Relaxed crystal structures

Ba3ReN3 (P63/m), relaxed in r2SCAN:
{"group": "P6_3/m", "cell": {"a": 8.218, "c": 5.704}, "sites": [["Ba", "6h", 0.359, 0.2585, 0.25], ["Re", "2c", "1/3", "2/3", 0.25], ["N", "6h", 0.1186, 0.4392, 0.25]]}
